Relaxed structures from a DFT study of interstitial O near the interface of amorphous SiO2 on amorphous InGaZnO4 (model 2)

They can include metastable forms and reference structures, such as a clean host or a free molecule. Learned potentials proposed many of the starting structures, and made any amorphous part.

A periodic cell (Ga20In20O151Si35Zn20, net moment 2 μB), relaxed in r2SCAN:
246
Lattice="11 0 0 0 11 0 0 0 26.7144" pbc="T T T"
O 4.782 3.066 0.031
O 1.521 6.918 0.05
In 8.385 5.757 0.118
O 3.546 9.084 0.124
In 10.958 9.155 0.061
Zn 8.903 1.098 0.317
O 6.944 1.388 0.325
Zn 10.613 3.341 0.528
O 7.279 3.941 0.588
O 6.769 6.965 0.741
O 9.935 7.439 0.829
O 6.838 9.551 0.934
Ga 2.564 10.508 1.111
O 9.676 10.512 1.11
Zn 0.272 6.084 1.403
Zn 2.841 7.71 1.355
Zn 5.958 0.231 1.506
Zn 2.314 2.615 1.67
O 3.973 6.256 1.747
O 1.39 9.136 1.706
O 9.464 2.404 1.789
O 0.901 4.097 1.848
O 4.159 10.921 1.963
O 1.574 0.878 2.061
O 9.097 5.407 2.208
Zn 10.557 0.834 2.455
In 8.351 9.458 2.471
In 5.791 6.603 2.57
In 7.975 3.601 2.804
O 1.238 6.621 3.038
O 10.065 8.218 3.004
O 3.299 3.343 3.111
In 2.884 5.365 3.32
O 6.602 2.093 3.414
O 7.392 7.748 3.447
O 6.489 4.931 3.539
Ga 9.025 6.734 3.502
Ga 1.156 8.459 3.507
O 6.387 10.375 3.525
O 8.952 0.109 3.633
O 3.199 8.682 3.634
Ga 4.478 10.077 3.69
In 0.199 3.629 3.782
Zn 4.787 2.47 3.956
Zn 1.952 0.712 4.074
O 0.304 1.649 4.286
O 3.821 0.669 4.483
Ga 7.273 0.767 4.53
O 9.334 3.859 4.498
O 4.375 6.301 4.513
O 0.771 9.982 4.598
Zn 10.139 0.156 5.157
O 1.562 4.638 5.18
Ga 5.789 5.157 5.262
O 9.446 6.656 5.283
Zn 6.771 8.608 5.258
Ga 3.63 7.784 5.477
O 4.89 9.242 5.504
O 1.657 7.728 5.586
O 4.652 3.65 5.659
O 8.672 1.254 5.801
O 6.546 6.768 6.054
O 8.216 9.6 6.075
O 6.185 1.03 6.211
Ga 2.843 3.645 6.183
O 7.23 4.323 6.299
In 0.298 6.234 6.277
Ga 1.083 9.422 6.443
In 4.216 0.246 6.519
O 2.542 1.836 6.533
In 9.154 3.203 6.507
Ga 8.193 6.013 6.606
O 0.022 10.985 6.883
Zn 6.178 2.899 7.23
O 3.943 6.926 7.153
O 2.692 9.888 7.211
Zn 7.729 0.359 7.373
O 9.7 5.143 7.362
Ga 0.968 1.432 7.482
O 10.858 8.39 7.525
Ga 9.028 8.874 7.534
O 10.951 2.93 7.587
O 2.864 4.209 7.913
Zn 5.799 7.051 7.937
O 8.261 7.298 8.05
O 7.956 2.276 8.136
O 1.067 6.114 8.295
Ga 2.938 6.044 8.391
O 4.468 0.564 8.595
Zn 3.289 2.533 8.841
Zn 0.011 4.478 8.838
O 8.306 10.083 8.79
O 5.486 8.677 8.927
O 5.377 3.074 8.989
O 6.753 5.582 8.99
In 3.623 9.63 9.102
O 1.682 1.341 9.181
Ga 0.558 7.812 9.278
Ga 8.497 6.149 9.601
O 2.487 7.839 9.633
Ga 8.494 2.664 9.843
O 4.016 5.774 9.893
Ga 5.509 4.652 9.962
O 10.18 6.956 10.139
Zn 9.682 10.576 10.096
O 9.877 1.496 10.173
O 9.219 4.385 10.179
O 0.258 9.466 10.233
In 5.192 1.362 10.43
In 6.886 8.97 10.38
Ga 0.613 1.969 10.514
O 3.637 2.74 10.807
O 0.898 3.827 10.763
O 3.439 10.546 11.007
O 7.25 2.121 11.122
O 7.8 7.132 11.074
Ga 3.585 7.125 11.19
O 5.977 10.654 11.359
Ga 2.61 3.965 11.623
O 8.58 9.748 11.57
In 1.532 10.118 11.722
O 5.821 4.738 11.785
Zn 10.378 4.707 11.873
O 5.24 7.904 11.851
O 0.861 1.108 12.098
In 9.614 7.944 12.101
O 2.848 5.714 12.256
O 2.665 8.292 12.38
In 7.509 0.389 12.526
Zn 6.888 3.408 12.673
In 6.654 6.43 12.718
O 10.712 6.325 12.79
In 4.33 9.688 12.783
Zn 1.363 7.083 13.237
O 0.264 9.065 13.32
O 2.538 3.419 13.388
O 6.142 1.889 13.533
O 8.061 4.745 13.517
O 10.306 3.473 13.584
O 8.953 0.755 13.845
O 8.138 7.589 13.758
O 2.399 10.55 13.793
In 0.913 2.107 13.889
In 3.412 5.083 14.238
O 5.604 10.516 14.19
O 5.24 6.215 14.371
Si 1.106 9.876 14.476
Si 9.152 4.103 14.565
Si 5.581 1.026 14.79
O 0.134 0.089 15.001
O 2.134 6.512 15.102
Si 9.49 10.997 15.133
O 4.109 1.541 15.234
Si 8.152 8.103 15.29
O 8.924 9.508 15.297
O 8.278 3.043 15.434
O 4.014 8.249 15.573
O 1.612 2.52 15.73
O 9.855 5.012 15.735
Si 5.279 7.235 15.664
O 6.589 8.134 15.747
O 1.439 8.95 15.755
Si 2.515 7.79 16.046
O 6.557 1.189 16.087
Si 3.136 2.445 16.132
O 3.866 4.007 16.146
O 8.864 7.238 16.441
O 9.149 0.786 16.495
Si 7.965 1.879 16.506
O 5.071 6.242 16.93
Si 9.41 5.857 17.05
Si 4.659 4.76 17.413
O 2.58 7.547 17.629
O 3.173 1.985 17.664
O 5.949 3.926 17.818
O 8.266 5.101 17.914
O 7.989 2.453 18.016
O 10.58 6.214 18.116
O 0.779 0.787 18.389
Si 7.415 3.87 18.515
O 3.686 4.817 18.677
Si 2.035 1.785 18.782
Si 2.619 7.918 19.203
O 9.911 9.779 19.23
O 1.4 3.187 19.268
Si 10.889 0.06 19.546
O 3.03 9.453 19.484
Si 10.877 6.556 19.682
O 1.173 7.51 19.78
O 2.921 1.095 19.951
O 3.701 7.036 20.003
O 7.358 3.909 20.124
Si 3.818 5.442 20.177
O 9.953 1.148 20.323
O 9.72 7.436 20.413
O 0.106 5.146 20.469
Si 2.592 10.625 20.526
Si 9.321 8.997 20.572
O 0.993 10.526 20.622
Si 1.247 4.005 20.656
O 5.234 5.193 20.849
O 7.728 9.043 20.916
O 2.631 4.767 21.03
Si 6.538 4.451 21.418
O 7.768 0.538 21.811
Si 9.392 0.602 21.753
O 0.97 2.903 21.808
O 9.838 9.995 21.803
O 3.236 10.551 21.976
Si 7.254 10.009 22.162
O 6.029 3.225 22.34
O 7.417 5.496 22.253
O 5.668 9.806 22.252
O 10.012 1.532 22.917
Si 4.464 10.574 23
Si 0.438 2.264 23.184
O 5.057 1.02 23.398
O 9.701 5.068 23.435
O 8.847 7.462 23.369
Si 8.318 5.93 23.527
Si 5.455 2.551 23.674
O 7.863 9.785 23.658
O 1.36 1.195 24.005
O 4.054 3.223 24.207
O 0.443 3.447 24.278
O 3.901 9.86 24.322
O 1.043 5.966 24.384
Si 8.886 8.739 24.367
Si 10.832 4.902 24.547
O 10.328 9.264 24.819
O 6.548 2.747 24.867
O 7.61 5.671 24.925
O 3.3 7.306 24.862
Si 4.054 8.658 25.376
Si 2.215 6.268 25.465
O 5.635 8.364 25.478
Si 1.191 1.208 25.631
Si 3.541 3.391 25.724
O 8.187 8.303 25.78
O 2.91 4.851 25.902
O 10.276 4.902 26.104
O 10.741 1.695 26.179
O 2.376 2.3 26.237
O 1.544 10.758 26.239
Si 6.41 2.845 26.493
Si 6.793 8.34 26.578

A periodic cell (Ga20In20O151Si35Zn20, charge -2), relaxed in r2SCAN:
246
Lattice="11 0 0 0 11 0 0 0 26.7144" pbc="T T T"
O 4.814 3.129 0.029
O 1.415 6.992 0.033
In 8.431 5.899 0.136
O 3.425 9.065 0.153
Zn 8.942 1.087 0.322
O 6.995 1.451 0.285
Zn 10.628 3.396 0.565
O 7.306 4.024 0.582
O 6.745 7.047 0.714
O 9.755 7.54 0.786
O 6.923 9.624 1.027
O 9.816 10.503 0.983
Ga 2.518 10.513 1.129
Zn 0.072 6.27 1.532
Zn 2.747 7.684 1.462
Zn 6.106 0.345 1.647
Zn 2.285 2.585 1.703
O 3.989 6.254 1.684
O 9.469 2.416 1.795
O 1.331 9.154 1.763
O 0.927 4.101 1.889
O 4.202 10.979 1.85
O 1.565 0.867 2.081
O 9.156 5.453 2.288
In 8.694 9.198 2.28
Zn 10.521 0.785 2.472
In 5.797 6.584 2.546
In 7.967 3.595 2.782
O 1.374 6.684 2.918
O 3.365 3.306 3.063
O 6.574 1.948 3.245
In 2.892 5.296 3.234
O 7.426 7.694 3.417
O 6.466 4.881 3.529
O 10.129 8.13 3.461
Ga 4.418 10.158 3.537
O 8.873 10.937 3.488
Ga 1.005 8.459 3.583
O 3.302 8.705 3.639
Ga 8.999 6.659 3.747
O 6.259 10.265 3.725
In 0.149 3.642 3.786
Zn 4.81 2.424 3.981
Zn 1.905 0.747 4.154
O 0.228 1.66 4.248
O 4.368 6.284 4.436
O 3.799 0.649 4.47
Ga 7.321 0.689 4.453
O 9.292 3.939 4.505
O 0.867 10.057 4.618
Zn 10.071 0.144 5.109
Zn 6.778 8.695 5.068
O 1.521 4.649 5.16
Ga 5.746 5.15 5.257
Ga 3.528 7.76 5.347
O 1.543 7.735 5.505
O 4.584 3.644 5.618
O 9.259 6.546 5.554
O 8.603 1.343 5.681
O 4.885 9.073 5.839
Ga 2.774 3.607 6.145
O 6.488 6.764 6.083
O 8.179 9.619 6.073
O 6.115 1.03 6.21
O 7.138 4.279 6.307
O 2.446 1.787 6.424
In 0.173 6.282 6.368
Ga 1.026 9.46 6.435
In 4.22 0.146 6.49
In 9.086 3.231 6.495
O 10.925 10.954 6.935
Ga 7.923 5.94 6.994
O 3.759 6.84 7.011
Zn 6.154 2.808 7.213
Zn 7.773 0.399 7.274
O 2.615 9.9 7.251
Ga 0.902 1.413 7.432
Zn 5.454 7.752 7.397
O 10.937 2.964 7.5
O 10.84 8.337 7.527
Ga 9.008 8.863 7.492
O 9.572 5.179 7.67
O 2.812 4.115 7.908
O 7.995 2.261 8.149
O 1.085 6.08 8.313
O 8.159 7.435 8.254
Ga 2.965 5.939 8.35
O 4.399 0.601 8.583
Zn 3.305 2.457 8.826
Zn 0.082 4.402 8.843
O 8.325 10.124 8.756
O 7.118 5.273 8.928
O 5.368 3.069 8.973
O 5.37 8.731 8.979
O 1.646 1.334 9.13
In 3.508 9.712 9.137
Ga 0.62 7.803 9.274
Ga 8.686 6.062 9.617
O 2.53 7.812 9.64
Ga 8.554 2.677 9.822
Ga 5.665 4.685 9.838
O 4.136 5.765 9.799
Zn 9.769 10.55 9.992
O 9.905 1.469 10.194
O 10.283 6.966 10.209
In 7.023 8.888 10.18
O 0.385 9.507 10.151
O 9.354 4.31 10.33
In 5.276 1.351 10.374
Ga 0.644 1.941 10.512
O 3.635 2.593 10.825
O 0.984 3.787 10.779
O 3.443 10.568 11.048
O 7.301 2.09 11.096
Ga 3.646 7.094 11.115
O 7.856 7.065 11.062
O 6.051 10.581 11.261
O 8.673 9.689 11.499
Ga 2.706 3.903 11.597
O 5.883 4.709 11.706
O 5.278 7.838 11.817
In 1.548 10.091 11.759
Zn 10.477 4.64 11.937
O 0.859 1.077 12.104
In 9.632 7.882 12.122
O 2.924 5.675 12.191
In 7.596 0.337 12.398
O 2.716 8.262 12.368
Zn 6.916 3.37 12.623
In 6.678 6.394 12.671
In 4.425 9.64 12.68
O 10.753 6.274 12.856
Zn 1.412 7.065 13.18
O 0.276 9.029 13.323
O 2.577 3.413 13.388
O 6.189 1.828 13.483
O 10.332 3.392 13.629
O 8.065 4.675 13.565
O 8.15 7.535 13.768
O 2.374 10.549 13.82
O 8.878 0.637 13.891
In 0.982 2.056 13.884
In 3.446 5.089 14.195
O 5.576 10.463 14.169
O 5.265 6.212 14.356
Si 1.098 9.85 14.49
Si 9.169 4.03 14.588
Si 5.6 0.979 14.729
O 0.113 0.048 15.025
O 2.162 6.484 15.097
O 4.143 1.541 15.189
Si 9.476 10.911 15.162
Si 8.155 8.035 15.3
O 9.005 9.392 15.361
O 8.314 2.977 15.487
Si 5.292 7.232 15.644
O 4.021 8.233 15.584
O 1.65 2.495 15.73
O 6.588 8.152 15.729
O 9.882 4.948 15.755
O 1.434 8.912 15.765
Si 2.524 7.763 16.04
O 6.546 1.129 16.057
Si 3.184 2.438 16.102
O 3.909 4.001 16.123
O 9.117 0.688 16.53
Si 7.948 1.796 16.516
O 8.765 7.113 16.467
O 5.115 6.234 16.917
Si 9.42 5.78 17.066
Si 4.689 4.755 17.391
O 3.221 1.985 17.642
O 2.59 7.527 17.629
O 5.973 3.924 17.826
O 7.929 2.345 18.039
O 8.352 4.974 17.979
O 10.593 6.222 18.1
O 0.811 0.78 18.344
Si 7.423 3.785 18.542
O 3.699 4.821 18.644
Si 2.063 1.783 18.741
O 1.417 3.182 19.232
Si 2.628 7.911 19.198
O 9.923 9.783 19.181
Si 10.908 0.059 19.499
O 3.053 9.443 19.484
Si 10.882 6.562 19.668
O 1.178 7.517 19.776
O 2.94 1.092 19.916
O 3.706 7.025 19.999
Si 3.832 5.429 20.149
O 7.35 3.827 20.151
O 9.982 1.166 20.259
O 0.121 5.146 20.443
O 9.716 7.45 20.381
Si 9.312 9.016 20.528
Si 2.608 10.63 20.51
Si 1.257 3.992 20.628
O 1.008 10.524 20.578
O 5.255 5.179 20.805
O 7.716 9.085 20.863
O 2.646 4.749 20.998
Si 6.521 4.406 21.427
O 7.768 0.586 21.695
Si 9.395 0.63 21.687
O 9.841 10.024 21.736
O 0.982 2.885 21.769
O 3.239 10.585 21.963
Si 7.248 10.071 22.108
O 5.663 9.869 22.244
O 5.95 3.195 22.327
O 7.393 5.439 22.273
O 10.008 1.547 22.859
Si 4.441 10.589 23.027
Si 0.43 2.28 23.163
O 8.683 7.528 23.299
O 9.704 5.189 23.424
O 5.01 1.032 23.474
Si 8.277 5.971 23.534
O 7.903 9.908 23.581
Si 5.416 2.575 23.709
O 1.35 1.229 23.999
O 4.033 3.28 24.233
O 0.398 3.489 24.207
Si 8.842 8.793 24.317
O 3.829 9.829 24.297
O 1.054 5.975 24.381
Si 10.815 4.942 24.546
O 10.335 9.194 24.711
O 6.545 2.814 24.85
O 7.609 5.725 24.946
O 3.306 7.295 24.91
Si 3.995 8.684 25.426
Si 2.178 6.295 25.511
Si 1.195 1.236 25.638
O 5.585 8.524 25.556
O 8.098 8.467 25.714
Si 3.539 3.434 25.766
O 2.86 4.874 25.963
O 10.258 4.904 26.085
O 10.761 1.768 26.165
O 2.396 2.31 26.235
O 1.54 10.776 26.215
Si 6.448 2.913 26.491
Si 6.777 8.464 26.622
In 0.014 9.045 26.668

A periodic cell (Ga20In20O151Si35Zn20), relaxed in r2SCAN:
246
Lattice="11 0 0 0 11 0 0 0 26.7144" pbc="T T T"
In 8.473 5.84 0.091
Zn 9.06 1.165 0.183
O 7.013 1.487 0.168
O 3.516 9.009 0.152
O 7.23 4.006 0.527
Zn 10.753 3.526 0.606
O 6.764 6.934 0.771
O 6.874 9.536 0.893
O 9.822 10.558 0.926
Zn 5.944 0.216 1.051
Ga 2.567 10.499 1.097
Zn 2.633 7.526 1.229
O 9.77 7.779 1.206
O 3.806 6.051 1.562
O 9.556 2.394 1.737
Zn 2.398 2.535 1.711
O 4.251 0.013 1.792
O 1.437 9.174 1.797
O 1.033 4.047 2.038
O 1.645 0.842 2.131
O 9.145 5.269 2.066
In 8.604 9.302 2.179
Zn 10.724 6.563 2.328
Zn 10.602 0.754 2.416
In 5.574 6.363 2.411
In 7.905 3.408 2.516
O 1.504 6.849 2.914
O 3.566 3.307 2.956
In 2.755 5.185 3.202
O 6.594 2.04 3.33
O 7.947 7.661 3.457
Ga 4.575 10.243 3.477
O 8.966 10.885 3.488
O 6.786 5.074 3.62
O 6.492 7.818 3.557
Ga 1.631 8.595 3.63
O 3.534 8.738 3.692
In 0.06 3.611 3.823
Ga 8.578 5.832 3.847
O 6.361 10.321 3.812
Zn 4.815 2.379 4.048
Zn 1.918 0.812 4.232
O 0.183 1.637 4.243
Ga 7.381 0.741 4.411
O 9.117 3.982 4.386
O 4.342 6.166 4.388
O 10.183 6.556 4.39
O 3.835 0.619 4.479
O 0.902 10.01 4.605
Zn 10.079 0.115 5.134
O 1.547 4.608 5.097
Ga 5.716 5.172 5.317
Zn 6.738 8.849 5.25
Ga 3.703 7.677 5.415
O 1.779 7.784 5.541
O 4.583 3.631 5.625
O 8.618 1.351 5.661
O 4.912 9.043 6.022
O 8.287 9.591 6.108
Ga 2.782 3.61 6.158
In 0.266 6.321 6.154
O 6.587 6.739 6.164
O 6.131 0.999 6.261
O 2.387 1.79 6.326
In 9.017 3.25 6.443
O 7.043 4.241 6.384
In 4.23 0.138 6.528
Ga 1.069 9.482 6.458
O 10.957 10.976 6.914
O 3.932 6.649 7.01
O 9.532 5.311 7.109
Zn 7.807 0.403 7.296
Zn 6.108 2.73 7.251
Ga 7.713 5.809 7.322
O 2.623 9.944 7.302
Ga 0.882 1.47 7.424
O 10.887 3.017 7.415
O 10.85 8.321 7.441
Zn 5.494 7.727 7.518
Ga 9.03 8.852 7.582
O 2.783 4.112 7.919
O 8.02 2.284 8.139
O 1.046 6.091 8.197
Ga 2.95 5.953 8.372
O 8.201 7.407 8.359
O 4.4 0.632 8.611
Zn 0.003 4.486 8.69
O 8.343 10.135 8.79
Zn 3.316 2.497 8.883
O 5.385 3.083 9.004
O 1.639 1.428 9.105
O 7.181 5.247 9.069
O 5.388 8.731 9.071
Ga 0.641 7.826 9.23
In 3.518 9.727 9.178
O 2.551 7.752 9.545
Ga 8.581 2.708 9.816
O 4.16 5.774 9.809
Ga 8.702 6.18 9.814
Ga 5.641 4.659 9.921
O 0.469 9.577 10.043
Zn 9.805 10.582 10.024
O 9.936 1.513 10.183
O 9.482 4.388 10.15
O 10.319 7.065 10.246
In 7.016 8.956 10.299
In 5.278 1.361 10.424
Ga 0.669 1.993 10.533
O 1.029 3.815 10.834
O 3.676 2.638 10.857
O 7.336 2.165 11.105
Ga 3.684 7.093 11.131
O 3.47 10.591 11.069
O 7.867 7.13 11.177
O 6.081 10.635 11.311
O 8.713 9.744 11.53
Ga 2.728 3.916 11.663
In 1.548 10.117 11.742
O 5.893 4.751 11.753
Zn 10.569 4.685 11.911
O 5.287 7.874 11.875
O 0.896 1.104 12.112
O 2.974 5.688 12.236
In 9.65 7.953 12.245
O 2.688 8.267 12.28
In 7.621 0.403 12.445
Zn 6.916 3.402 12.673
In 6.678 6.426 12.771
In 4.384 9.656 12.76
O 10.765 6.306 12.861
Zn 1.454 7.046 13.173
O 0.292 9.07 13.305
O 2.589 3.422 13.436
O 6.187 1.846 13.489
O 8.077 4.749 13.526
O 10.337 3.473 13.606
O 8.989 0.74 13.848
O 8.156 7.592 13.831
O 2.439 10.492 13.804
In 0.946 2.11 13.899
O 5.612 10.481 14.188
In 3.465 5.085 14.261
O 5.279 6.224 14.415
Si 1.133 9.858 14.487
Si 9.172 4.111 14.571
Si 5.617 0.997 14.757
O 0.168 0.077 15.005
O 2.169 6.506 15.085
Si 9.525 10.998 15.145
O 4.157 1.537 15.224
O 8.957 9.514 15.338
O 8.295 3.046 15.43
Si 8.165 8.12 15.359
O 4.025 8.244 15.615
O 1.642 2.476 15.743
O 9.856 5.029 15.744
Si 5.298 7.243 15.711
O 6.601 8.152 15.81
O 1.43 8.918 15.76
O 6.6 1.161 16.053
Si 3.171 2.416 16.134
Si 2.52 7.772 16.056
O 3.887 3.988 16.153
O 9.194 0.807 16.496
Si 7.987 1.875 16.494
O 8.878 7.253 16.503
O 5.089 6.23 16.96
Si 9.405 5.848 17.072
Si 4.653 4.749 17.428
O 2.554 7.523 17.638
O 3.191 1.945 17.668
O 5.924 3.902 17.865
O 8.24 5.086 17.899
O 7.981 2.44 18.006
O 10.57 6.172 18.15
O 0.77 0.77 18.403
Si 7.409 3.851 18.517
O 3.635 4.829 18.652
Si 2.037 1.764 18.779
O 1.41 3.179 19.242
Si 2.583 7.915 19.208
O 9.89 9.764 19.249
O 3.001 9.449 19.479
Si 10.872 0.046 19.558
Si 10.861 6.539 19.71
O 1.135 7.523 19.788
O 2.908 1.079 19.967
O 3.655 7.035 20.018
O 7.387 3.892 20.127
Si 3.797 5.442 20.152
O 9.932 1.128 20.341
O 9.689 7.416 20.429
O 0.125 5.133 20.493
Si 2.57 10.609 20.539
Si 1.261 3.978 20.644
Si 9.299 8.982 20.592
O 0.972 10.515 20.638
O 5.254 5.22 20.738
O 7.705 9.05 20.943
O 2.651 4.729 21.029
Si 6.501 4.439 21.372
Si 9.402 0.584 21.784
O 0.989 2.842 21.761
O 9.826 9.971 21.826
O 7.779 0.537 21.879
O 3.2 10.501 21.995
O 5.896 3.212 22.231
Si 7.244 10.011 22.201
O 7.329 5.462 22.276
O 5.653 9.869 22.291
O 10.05 1.504 22.938
Si 4.42 10.601 23.026
Si 0.476 2.254 23.167
O 4.92 1.084 23.41
O 9.626 4.982 23.388
O 8.813 7.401 23.354
Si 8.268 5.874 23.525
Si 5.341 2.62 23.608
O 7.837 9.73 23.692
O 1.407 1.212 24.011
O 3.981 3.355 24.159
O 0.496 3.483 24.199
O 0.951 6.017 24.229
Si 8.873 8.67 24.361
O 3.916 9.899 24.38
Si 10.799 4.896 24.471
O 6.493 2.836 24.743
O 3.251 7.338 24.781
O 10.317 9.181 24.792
O 7.592 5.64 24.943
Si 2.07 6.374 25.346
Si 4.019 8.644 25.381
O 5.601 8.321 25.492
Si 1.241 1.263 25.639
Si 3.48 3.524 25.687
O 8.176 8.196 25.779
O 2.741 4.946 25.851
O 10.275 4.913 26.028
O 10.826 1.841 26.173
O 2.416 2.354 26.236
O 1.575 10.801 26.24
Si 6.389 2.938 26.363
O 1.308 7.153 26.54
O 4.779 3.204 26.647
Si 6.772 8.279 26.572
In 0.049 9.023 26.711

A periodic cell (Ga20In20O151Si35Zn20), relaxed in r2SCAN:
246
Lattice="11 0 0 0 11 0 0 0 26.7144" pbc="T T T"
O 6.905 1.339 0.08
In 8.312 5.644 0.094
O 3.525 9.064 0.107
In 10.954 9.177 0.051
Zn 8.875 1.056 0.258
Zn 10.539 3.311 0.549
O 7.204 3.865 0.53
O 6.766 6.919 0.76
Zn 5.739 0.169 0.942
O 6.675 9.488 0.891
O 10.003 7.445 0.961
O 9.598 10.46 1.044
Ga 2.489 10.512 1.105
Zn 2.792 7.637 1.295
Zn 0.351 6.002 1.384
O 9.369 2.336 1.749
Zn 2.238 2.585 1.674
O 3.962 6.22 1.722
O 1.4 9.116 1.737
O 4.135 0.025 1.827
O 0.827 4.085 1.856
O 1.514 0.855 2.061
O 9.02 5.309 2.094
O 9.748 7.947 2.324
In 8.172 9.463 2.429
Zn 10.454 0.769 2.487
In 5.753 6.585 2.599
In 7.912 3.531 2.787
O 1.369 6.711 2.937
O 3.301 3.332 3.021
In 2.909 5.331 3.349
O 6.549 2.035 3.392
Ga 8.936 6.549 3.482
O 7.366 7.686 3.481
Ga 4.513 10.214 3.511
O 6.517 4.931 3.576
Ga 1.425 8.482 3.607
O 3.393 8.751 3.649
O 8.873 10.992 3.593
O 6.348 10.225 3.716
In 0.158 3.661 3.833
Zn 4.755 2.473 3.954
Zn 1.89 0.755 4.158
O 0.207 1.667 4.228
O 9.271 4.05 4.446
O 3.808 0.641 4.455
Ga 7.266 0.757 4.535
O 4.429 6.34 4.468
O 0.83 9.995 4.556
O 9.844 7.023 4.931
O 1.56 4.673 5.134
Zn 10.058 0.178 5.175
Zn 6.837 8.643 5.202
Ga 5.765 5.149 5.296
O 1.717 7.782 5.518
Ga 3.641 7.788 5.454
O 4.536 3.691 5.558
O 8.603 1.393 5.721
O 4.961 9.088 5.893
O 8.233 9.623 6.123
O 6.134 0.994 6.238
Ga 2.779 3.63 6.181
O 6.567 6.751 6.183
In 0.208 6.336 6.257
O 2.429 1.806 6.374
In 9.073 3.291 6.445
O 7.057 4.242 6.392
Ga 1.05 9.48 6.425
In 4.209 0.18 6.511
O 10.989 10.998 6.903
O 3.86 6.794 7.057
O 2.65 9.9 7.241
Zn 7.843 0.417 7.336
Zn 6.178 2.729 7.288
O 9.539 5.274 7.299
Ga 7.727 5.822 7.312
Ga 0.909 1.48 7.445
O 10.935 3.03 7.447
Zn 5.492 7.776 7.494
O 10.865 8.364 7.499
Ga 9.031 8.851 7.557
O 2.819 4.151 7.93
O 8.034 2.301 8.163
O 1.048 6.107 8.256
Ga 2.947 5.988 8.393
O 8.19 7.427 8.356
O 4.395 0.644 8.593
Zn 0.001 4.487 8.755
O 8.368 10.137 8.795
Zn 3.32 2.519 8.882
O 5.388 3.083 9.01
O 5.397 8.787 9.04
O 1.658 1.416 9.13
O 7.165 5.269 9.066
In 3.509 9.743 9.16
Ga 0.638 7.855 9.264
O 2.55 7.791 9.587
Ga 8.577 2.722 9.845
O 4.161 5.796 9.818
Ga 8.699 6.184 9.803
Ga 5.638 4.671 9.922
Zn 9.809 10.592 10.04
O 0.474 9.599 10.08
O 9.937 1.525 10.199
O 9.455 4.396 10.214
O 10.309 7.08 10.259
In 7.026 8.961 10.281
In 5.259 1.356 10.431
Ga 0.671 2 10.54
O 1.02 3.829 10.829
O 3.674 2.659 10.859
O 7.326 2.165 11.119
Ga 3.682 7.114 11.141
O 3.483 10.612 11.061
O 7.866 7.14 11.173
O 6.084 10.636 11.313
O 8.712 9.752 11.538
Ga 2.719 3.935 11.661
O 5.886 4.758 11.759
In 1.567 10.139 11.76
Zn 10.553 4.694 11.934
O 5.295 7.885 11.864
O 0.901 1.122 12.123
O 2.964 5.707 12.234
In 9.65 7.961 12.243
O 2.708 8.291 12.312
In 7.623 0.41 12.446
Zn 6.907 3.408 12.677
In 4.406 9.669 12.748
In 6.681 6.434 12.763
O 10.768 6.318 12.874
Zn 1.451 7.072 13.18
O 0.299 9.079 13.319
O 2.587 3.44 13.437
O 6.187 1.851 13.499
O 8.072 4.748 13.541
O 10.334 3.471 13.617
O 8.159 7.594 13.834
O 2.438 10.521 13.815
O 8.976 0.739 13.866
In 0.953 2.119 13.909
O 5.609 10.486 14.197
In 3.469 5.106 14.252
O 5.282 6.242 14.415
Si 1.137 9.875 14.497
Si 9.168 4.108 14.579
Si 5.616 1.002 14.764
O 0.167 0.089 15.017
O 2.173 6.521 15.085
O 4.159 1.551 15.23
Si 9.525 10.997 15.156
O 8.976 9.505 15.35
O 8.296 3.045 15.447
Si 8.171 8.12 15.361
O 4.032 8.258 15.625
O 9.861 5.025 15.749
Si 5.304 7.258 15.712
O 1.646 2.495 15.754
O 6.608 8.166 15.815
O 1.441 8.937 15.772
O 6.595 1.161 16.063
Si 3.178 2.437 16.135
Si 2.526 7.784 16.055
O 3.894 4.008 16.151
O 9.188 0.798 16.511
Si 7.984 1.869 16.502
O 8.872 7.245 16.51
O 5.101 6.244 16.964
Si 9.413 5.845 17.074
Si 4.663 4.764 17.425
O 2.557 7.514 17.635
O 3.204 1.977 17.673
O 5.933 3.915 17.862
O 8.261 5.08 17.916
O 7.977 2.432 18.016
O 10.585 6.175 18.145
O 0.786 0.782 18.387
Si 7.414 3.849 18.517
O 3.649 4.838 18.656
Si 2.048 1.779 18.775
Si 2.591 7.919 19.198
O 9.909 9.763 19.224
O 1.41 3.182 19.262
Si 10.88 0.054 19.532
O 3.001 9.458 19.454
Si 10.875 6.544 19.702
O 1.147 7.529 19.789
O 2.917 1.089 19.961
O 3.664 7.047 20.019
O 7.383 3.886 20.128
Si 3.807 5.454 20.154
O 9.927 1.134 20.301
O 9.705 7.419 20.424
O 0.131 5.145 20.499
Si 2.574 10.614 20.516
Si 9.314 8.984 20.565
O 0.975 10.532 20.624
Si 1.267 3.993 20.654
O 5.261 5.238 20.752
O 7.719 9.028 20.912
O 2.66 4.741 21.034
Si 6.506 4.443 21.371
Si 9.373 0.592 21.734
O 7.75 0.522 21.815
O 0.98 2.882 21.796
O 9.822 9.987 21.797
O 3.213 10.491 21.967
O 5.893 3.22 22.231
Si 7.248 9.989 22.162
O 7.358 5.462 22.261
O 5.661 9.79 22.254
O 9.99 1.531 22.891
Si 4.445 10.555 22.982
Si 0.421 2.248 23.16
O 5.002 1.019 23.357
O 9.626 5.008 23.444
O 8.806 7.42 23.378
Si 8.26 5.895 23.526
Si 5.353 2.568 23.584
O 7.85 9.754 23.662
O 1.326 1.167 23.985
O 3.946 3.211 24.136
O 0.421 3.427 24.257
O 0.979 5.946 24.324
O 3.92 9.865 24.335
Si 8.861 8.698 24.375
Si 10.785 4.87 24.529
O 6.473 2.827 24.737
O 3.225 7.313 24.799
O 10.316 9.189 24.814
O 7.532 5.663 24.92
Si 2.153 6.261 25.396
O 5.585 8.249 25.445
Si 4.016 8.627 25.352
Si 1.141 1.202 25.608
Si 3.465 3.379 25.666
O 8.163 8.284 25.803
O 2.857 4.852 25.854
O 10.692 1.686 26.148
O 10.249 4.889 26.094
O 2.311 2.297 26.209
O 1.503 10.747 26.217
Si 6.352 2.833 26.361
Si 6.74 8.25 26.547
O 4.729 3.014 26.646
O 1.452 6.924 26.688
